Relaxed structures: P4/nmm HfSiS(001) on P42/mnm ZnF2(100)

6 cells of HfSiS(001) on 5 of ZnF2(100), with [120] along [012]; the film is strained by −0.4% and −0.7% in the plane and +0.7% along its normal. The learned potential PET-MAD placed the film on the substrate, for up to three pairs of terminations. DFT then relaxed up to 6 Å on each side of the interface, with the rest of the substrate held and the rest of the film rigid, and the same atoms of each slab alone.

The interface (80 F, 24 Hf, 24 S, 24 Si and 40 Zn atoms), relaxed in r2SCAN+rVV10:
192
Lattice="-6.264 4.683 0 -3.132 -9.3659 0 0 0 48" pbc="T T F"
F -3.135 -7.641 7.026
F -6.267 -2.958 7.026
F -3.135 -2.958 7.026
F -6.267 1.724 7.026
F -3.135 1.725 7.026
Zn -4.7 -7.06 7.999
Zn -7.832 -2.377 7.999
Zn -4.7 -2.377 7.999
Zn -1.568 -2.377 7.999
Zn -4.7 2.306 7.999
F -6.265 -5.996 8.876
F -3.133 -5.996 8.876
F -6.265 -1.313 8.876
F -3.133 -1.313 8.876
F -6.265 3.37 8.876
F -7.829 -3.709 9.489
F -4.697 -3.709 9.489
F -1.565 -3.709 9.489
F -4.697 0.973 9.489
F -1.565 0.973 9.489
Zn -3.131 -9.36 10.374
Zn -6.263 -4.677 10.374
Zn -3.131 -4.677 10.374
Zn -6.263 0.006 10.374
Zn -3.131 0.006 10.374
F -7.829 -5.619 11.278
F -4.696 -5.619 11.278
F -7.829 -0.936 11.278
F -4.696 -0.935 11.278
F -1.564 -0.935 11.278
F -3.132 -7.956 11.812
F -6.264 -3.273 11.812
F -3.132 -3.273 11.812
F -6.264 1.41 11.812
F -3.132 1.41 11.812
Zn -4.698 -7.024 12.719
Zn -7.83 -2.341 12.719
Zn -4.698 -2.341 12.719
Zn -1.566 -2.341 12.719
Zn -4.698 2.342 12.719
F -6.264 -6.101 13.642
F -3.132 -6.101 13.642
F -6.264 -1.418 13.642
F -3.132 -1.418 13.642
F -6.264 3.265 13.642
F -7.83 -3.76 14.137
F -4.698 -3.759 14.137
F -1.566 -3.76 14.137
F -4.698 0.924 14.137
F -1.566 0.924 14.137
Zn -6.264 -4.683 15.06
Zn -3.132 -4.683 15.06
Zn -6.264 0 15.06
Zn -3.132 0 15.06
Zn 0 0 15.06
F -7.83 -5.606 15.984
F -4.698 -5.606 15.984
F -7.83 -0.924 15.984
F -4.698 -0.923 15.984
F -1.566 -0.923 15.984
F -3.132 -7.948 16.478
F -6.264 -3.265 16.478
F -3.132 -3.265 16.478
F -6.264 1.418 16.478
F -3.132 1.418 16.478
Zn -4.698 -7.024 17.402
Zn -7.83 -2.341 17.402
Zn -4.698 -2.341 17.402
Zn -1.566 -2.341 17.402
Zn -4.698 2.342 17.402
F -6.264 -6.101 18.325
F -3.132 -6.101 18.325
F -6.264 -1.418 18.325
F -3.132 -1.418 18.325
F -6.264 3.265 18.325
F -7.83 -3.76 18.82
F -4.698 -3.759 18.82
F -1.566 -3.76 18.82
F -4.698 0.924 18.82
F -1.566 0.924 18.82
Zn -6.264 -4.683 19.743
Zn -3.132 -4.683 19.743
Zn -6.264 0 19.743
Zn -3.132 0 19.743
Zn 0 0 19.743
F -7.825 -5.612 20.678
F -4.693 -5.592 20.679
F -7.845 -0.91 20.67
F -4.701 -0.908 20.678
F -1.551 -0.939 20.66
F -3.15 -3.261 21.145
F -6.242 -3.191 21.108
F -6.253 1.369 21.198
F -3.121 1.432 21.158
F -3.132 -8.025 21.313
Zn -4.713 -6.916 22.109
Zn -4.687 -2.35 22.12
Zn -1.599 -2.369 22.079
Zn -7.756 -2.26 22.09
Zn -4.699 2.247 22.075
F -3.139 -1.319 22.925
F -6.353 -6.162 23.043
F -6.245 3.221 22.967
F -3.076 -6.18 23.102
F -6.208 -1.372 23.079
F -4.718 -3.912 23.405
F -7.594 -3.821 23.361
F -1.716 0.93 23.426
F -1.589 -3.755 23.477
Zn -3.07 -9.037 23.754
F -4.679 0.912 23.765
Zn -3.297 -4.608 24.534
Zn -6.275 0.01 24.532
Zn -6.254 -4.924 24.604
Zn -3.062 -0.048 24.55
F -4.718 -6.111 25.226
F -3.173 -1.769 25.445
F -6.269 -3.201 25.509
F -7.929 -0.417 25.479
F -0.204 -0.243 25.498
S -7.134 -5.662 26.727
S -5.511 -0.807 26.733
S -2.535 0.702 26.724
S -2.465 -7.229 26.83
S -3.933 -4.042 26.833
S -7.046 2.093 26.766
Hf -4.747 -6.378 27.642
Hf -6.352 -3.25 27.634
Hf -3.168 -1.712 27.632
Hf -1.627 -4.865 27.72
Hf -0.084 -0.171 27.656
Hf -4.795 1.434 27.779
Si -3.987 -7.957 29.826
Si -5.55 -4.82 29.817
Si -7.897 -4.05 29.83
Si -2.419 -3.266 29.841
Si -4.765 -2.485 29.816
Si -7.113 -1.723 29.842
Si -1.639 -0.931 29.824
Si -3.975 -0.152 29.841
Si -3.188 2.204 29.842
Si -3.207 -5.618 29.85
Si -6.338 0.629 29.868
Si -5.555 2.986 29.855
Hf -2.417 -7.172 31.987
Hf -7.115 -5.611 31.987
Hf -3.983 -4.05 31.987
Hf -0.851 -2.489 31.987
Hf -5.549 -0.928 31.987
Hf -2.417 0.633 31.987
S -4.766 -6.392 32.888
S -1.634 -4.831 32.888
S -6.332 -3.27 32.888
S -3.2 -1.709 32.888
S -0.068 -0.148 32.888
S -4.766 1.413 32.888
S -2.417 -7.173 34.837
S -7.115 -5.612 34.837
S -3.983 -4.051 34.837
S -0.851 -2.49 34.837
S -5.549 -0.929 34.837
S -2.417 0.632 34.837
Hf -4.766 -6.393 35.739
Hf -1.634 -4.832 35.739
Hf -6.332 -3.271 35.739
Hf -3.2 -1.71 35.739
Hf -0.068 -0.149 35.739
Hf -4.766 1.412 35.739
Si -3.987 -7.954 37.87
Si -3.202 -5.61 37.87
Si -5.553 -4.832 37.87
Si -7.9 -4.049 37.87
Si -2.421 -3.271 37.87
Si -4.768 -2.488 37.87
Si -7.119 -1.71 37.87
Si -1.636 -0.927 37.87
Si -3.987 -0.149 37.87
Si -6.334 0.634 37.87
Si -3.202 2.195 37.87
Si -5.553 2.973 37.87
Hf -2.419 -7.172 39.991
Hf -7.117 -5.611 39.991
Hf -3.985 -4.05 39.991
Hf -0.853 -2.489 39.991
Hf -5.551 -0.928 39.991
Hf -2.419 0.633 39.991
S -4.768 -6.392 40.979
S -1.636 -4.831 40.979
S -6.334 -3.27 40.979
S -3.202 -1.709 40.979
S -0.07 -0.148 40.979
S -4.768 1.413 40.979

The strained slab of P4/nmm HfSiS(001) alone (24 Hf, 24 S and 24 Si atoms), relaxed in r2SCAN+rVV10:
72
Lattice="-6.264 4.683 0 -3.132 -9.3659 0 0 0 28" pbc="T T F"
S -2.406 -7.154 6.821
S -7.105 -5.593 6.821
S -3.973 -4.032 6.821
S -0.841 -2.471 6.821
S -5.539 -0.91 6.821
S -2.406 0.651 6.821
Hf -4.755 -6.373 7.835
Hf -1.624 -4.812 7.835
Hf -6.322 -3.251 7.835
Hf -3.19 -1.69 7.835
Hf -0.058 -0.129 7.835
Hf -4.755 1.432 7.835
Si -3.973 -7.934 9.963
Si -3.19 -5.593 9.966
Si -5.539 -4.812 9.963
Si -7.888 -4.031 9.966
Si -2.407 -3.251 9.963
Si -4.756 -2.471 9.966
Si -7.105 -1.69 9.963
Si -1.624 -0.91 9.966
Si -3.973 -0.129 9.963
Si -6.322 0.651 9.966
Si -3.19 2.212 9.966
Si -5.539 2.993 9.963
Hf -2.407 -7.154 12.122
Hf -7.105 -5.593 12.122
Hf -3.973 -4.032 12.122
Hf -0.841 -2.471 12.122
Hf -5.538 -0.91 12.122
Hf -2.406 0.651 12.122
S -4.755 -6.373 13.023
S -1.623 -4.812 13.023
S -6.321 -3.251 13.023
S -3.189 -1.69 13.023
S -0.057 -0.129 13.023
S -4.755 1.432 13.023
S -2.406 -7.155 14.972
S -7.104 -5.594 14.972
S -3.972 -4.033 14.972
S -0.84 -2.472 14.972
S -5.538 -0.911 14.972
S -2.406 0.65 14.972
Hf -4.756 -6.375 15.874
Hf -1.624 -4.814 15.874
Hf -6.322 -3.253 15.874
Hf -3.19 -1.692 15.874
Hf -0.058 -0.131 15.874
Hf -4.756 1.43 15.874
Si -3.976 -7.936 18.005
Si -3.191 -5.592 18.005
Si -5.542 -4.814 18.005
Si -7.889 -4.031 18.005
Si -2.41 -3.253 18.005
Si -4.757 -2.47 18.005
Si -7.108 -1.692 18.005
Si -1.625 -0.909 18.005
Si -3.976 -0.131 18.005
Si -6.323 0.652 18.005
Si -3.191 2.213 18.005
Si -5.542 2.991 18.005
Hf -2.408 -7.154 20.126
Hf -7.106 -5.593 20.126
Hf -3.974 -4.032 20.126
Hf -0.842 -2.471 20.126
Hf -5.54 -0.91 20.126
Hf -2.408 0.651 20.126
S -4.758 -6.374 21.114
S -1.625 -4.813 21.114
S -6.324 -3.252 21.114
S -3.192 -1.691 21.114
S -0.06 -0.13 21.114
S -4.758 1.431 21.114
